Relaxed structures: CoAl(110) on Al2O3(100) (β-gallia structure)

The metal film is strained to fit the substrate, and the learned potential PET-MAD placed it. DFT then relaxed the substrate's upper half and the film's two nearest planes, with the rest of the film rigid.

The substrate's slab alone (32 Al and 48 O atoms), relaxed in r2SCAN+rVV10:
80
Lattice="0 5.6114 0 -11.6193 0 0 0 0 29.1652" pbc="T T F"
O -8.714 0.238 5.529
O -5.81 0.238 5.529
O -2.905 0.238 5.529
O 0 0.238 5.529
O -8.714 2.686 5.5
O -5.81 2.686 5.5
O -2.905 2.686 5.5
O 0 2.686 5.5
Al -10.167 1.467 5.748
Al -7.262 1.467 5.748
Al -4.357 1.467 5.748
Al -1.452 1.467 5.748
Al -8.715 4.261 6.349
Al -5.81 4.261 6.349
Al -2.905 4.261 6.349
Al 0 4.261 6.349
O -10.167 4.24 7.364
O -7.262 4.24 7.364
O -4.357 4.24 7.364
O -1.453 4.24 7.364
O -10.167 1.496 7.562
O -7.262 1.496 7.562
O -4.357 1.496 7.562
O -1.453 1.496 7.562
Al -8.715 1.459 8.522
Al -5.81 1.459 8.522
Al -2.905 1.459 8.522
Al 0 1.459 8.522
Al -10.167 4.338 9.262
Al -7.262 4.338 9.262
Al -4.357 4.338 9.262
Al -1.452 4.338 9.262
O -8.714 5.516 9.298
O -5.81 5.516 9.298
O -2.905 5.516 9.298
O 0 5.516 9.298
O -8.714 2.982 9.437
O -5.81 2.982 9.437
O -2.905 2.982 9.437
O 0 2.982 9.437
O -10.167 4.164 11.191
O -7.262 4.164 11.191
O -4.357 4.164 11.191
O -1.453 4.164 11.191
O -10.167 1.654 11.305
O -7.263 1.654 11.305
O -4.358 1.654 11.305
O -1.453 1.654 11.305
Al -8.715 2.824 11.384
Al -5.81 2.824 11.384
Al -2.905 2.824 11.384
Al -0.001 2.824 11.384
Al -10.166 0.095 12.082
Al -7.262 0.095 12.082
Al -4.357 0.095 12.082
Al -1.452 0.095 12.082
O -8.714 0.058 13.048
O -5.809 0.058 13.048
O -2.904 0.058 13.048
O 0 0.058 13.048
O -8.715 2.916 13.268
O -5.81 2.916 13.268
O -2.905 2.916 13.268
O -0.001 2.916 13.268
Al -10.168 2.897 14.28
Al -7.263 2.897 14.28
Al -4.358 2.897 14.28
Al -1.453 2.897 14.28
Al -8.715 0.082 14.865
Al -5.81 0.082 14.865
Al -2.905 0.082 14.865
Al 0 0.082 14.865
O -10.167 1.308 15.093
O -7.262 1.308 15.093
O -4.357 1.308 15.093
O -1.453 1.308 15.093
O -10.167 4.475 15.118
O -7.262 4.475 15.118
O -4.357 4.475 15.118
O -1.452 4.475 15.118

The strained film alone (24 Al and 24 Co atoms), relaxed in r2SCAN+rVV10:
48
Lattice="0 5.6114 0 -11.6193 0 0 0 0 29.1652" pbc="T T F"
Al -10.268 0.649 17.274
Al -6.395 0.649 17.274
Al -2.522 0.649 17.274
Al -10.268 3.455 17.274
Al -6.395 3.455 17.274
Al -2.522 3.455 17.274
Co -8.332 2.05 17.457
Co -4.459 2.05 17.457
Co -0.586 2.05 17.457
Co -8.332 4.855 17.457
Co -4.459 4.855 17.457
Co -0.586 4.855 17.457
Al -8.332 0.648 19.364
Al -4.458 0.648 19.364
Al -0.585 0.648 19.364
Co -10.268 2.05 19.406
Co -6.395 2.05 19.406
Co -2.522 2.05 19.406
Al -8.332 3.453 19.364
Al -4.458 3.453 19.364
Al -0.585 3.453 19.364
Co -10.268 4.856 19.406
Co -6.395 4.856 19.406
Co -2.522 4.856 19.406
Al -10.268 0.647 21.372
Al -6.395 0.647 21.372
Al -2.522 0.647 21.372
Co -8.331 2.05 21.372
Co -4.458 2.05 21.372
Co -0.585 2.05 21.372
Al -10.268 3.453 21.372
Al -6.395 3.453 21.372
Al -2.522 3.453 21.372
Co -8.331 4.856 21.372
Co -4.458 4.856 21.372
Co -0.585 4.856 21.372
Al -8.331 0.647 23.364
Al -4.458 0.647 23.364
Al -0.585 0.647 23.364
Co -10.268 2.05 23.364
Co -6.395 2.05 23.364
Co -2.522 2.05 23.364
Al -8.331 3.453 23.364
Al -4.458 3.453 23.364
Al -0.585 3.453 23.364
Co -10.268 4.856 23.364
Co -6.395 4.856 23.364
Co -2.522 4.856 23.364
